Relaxed crystal structures

Cs2SnTeS2 (C2/m), relaxed in r2SCAN+rVV10:
{"group": "C2/m", "cell": {"a": 15.196, "b": 7.578, "c": 10.404, "beta": 125.26}, "sites": [["Cs", "4i", 0.0961, 0, 0.3467], ["Cs", "4i", 0.3418, 0, 0.2207], ["Sn", "4i", 0.3807, 0, 0.8167], ["Te", "4i", 0.1886, 0, 0.7728], ["S", "4g", 0, 0.2628, 0], ["S", "4i", 0.3796, 0, 0.5904]]}

Mg4TeSe3 (I-42m), relaxed in r2SCAN+rVV10:
{"group": "I-42m", "cell": {"a": 6.061, "c": 12.075}, "sites": [["Te", "2a", 0, 0, 0], ["Se", "2b", 0, 0, 0.5], ["Se", "4d", 0, 0.5, 0.25], ["Mg", "8i", 0.2635, 0.2635, 0.1305]]}

Mg4TeSe2S (I-42m), relaxed in r2SCAN+rVV10:
{"group": "I-42m", "cell": {"a": 5.996, "c": 11.893}, "sites": [["Te", "2a", 0, 0, 0], ["S", "2b", 0, 0, 0.5], ["Se", "4d", 0, 0.5, 0.25], ["Mg", "8i", 0.2713, 0.2713, 0.1273]]}

Mg5TeSe3S (P1), relaxed in r2SCAN+rVV10:
{"group": "P1", "cell": {"a": 7.315, "b": 7.3, "c": 5.973, "alpha": 65.88, "beta": 65.91, "gamma": 80.35}, "sites": [["Te", "1a", 0, 0, 0], ["S", "1a", 0.5987, 0.7971, 0.802], ["Se", "1a", 0.2082, 0.602, 0.5944], ["Se", "1a", 0.7934, 0.4076, 0.3984], ["Se", "1a", 0.4084, 0.2059, 0.1923], ["Mg", "1a", 0.3272, 0.8963, 0.1452], ["Mg", "1a", 0.8893, 0.6886, 0.9335], ["Mg", "1a", 0.5036, 0.5118, 0.7509], ["Mg", "1a", 0.1054, 0.3186, 0.5188], ["Mg", "1a", 0.683, 0.0968, 0.387]]}

Mg3TeSeS (Cc), relaxed in r2SCAN+rVV10:
{"group": "Cc", "cell": {"a": 12.814, "b": 7.353, "c": 6.86, "beta": 89.98}, "sites": [["Te", "4a", 0, 0.824, 0], ["S", "4a", 0.1686, 0.3394, -0.0011], ["Se", "4a", 0.8264, 0.3331, -0.0007], ["Mg", "4a", 0.0035, 0.8076, 0.4061], ["Mg", "4a", 0.1751, 0.3541, 0.3573], ["Mg", "4a", 0.8163, 0.3383, 0.3741]]}

Mg3TeSeS (Cc), relaxed in r2SCAN:
{"group": "Cc", "cell": {"a": 12.853, "b": 7.378, "c": 6.883, "beta": 89.98}, "sites": [["Te", "4a", 0, 0.8242, 0], ["S", "4a", 0.1686, 0.3394, -0.001], ["Se", "4a", 0.8265, 0.3331, -0.0006], ["Mg", "4a", 0.0036, 0.8078, 0.4057], ["Mg", "4a", 0.1751, 0.354, 0.3576], ["Mg", "4a", 0.8164, 0.3382, 0.3743]]}

Mg3TeSeS (P21), relaxed in r2SCAN+rVV10:
{"group": "P2_1", "cell": {"a": 7.371, "b": 6.86, "c": 7.358, "beta": 119.71}, "sites": [["Te", "2a", -0.0048, 0, 0.8221], ["S", "2a", 0.3432, -0.0011, 0.5055], ["Se", "2a", 0.6586, -0.0008, 0.1687], ["Mg", "2a", 0.9896, 0.4061, 0.8024], ["Mg", "2a", 0.3644, 0.3574, 0.5203], ["Mg", "2a", 0.6466, 0.3741, 0.1771]]}

Mg3TeSeS (P63mc), relaxed in r2SCAN+rVV10:
{"group": "P6_3mc", "cell": {"a": 3.913, "c": 19.149}, "sites": [["Te", "2a", 0, 0, 0], ["Mg", "2b", "1/3", "2/3", 0.093], ["S", "2b", "1/3", "2/3", 0.6686], ["Mg", "2a", 0, 0, 0.2443], ["Se", "2b", "1/3", "2/3", 0.3258], ["Mg", "2b", "1/3", "2/3", 0.9071]]}
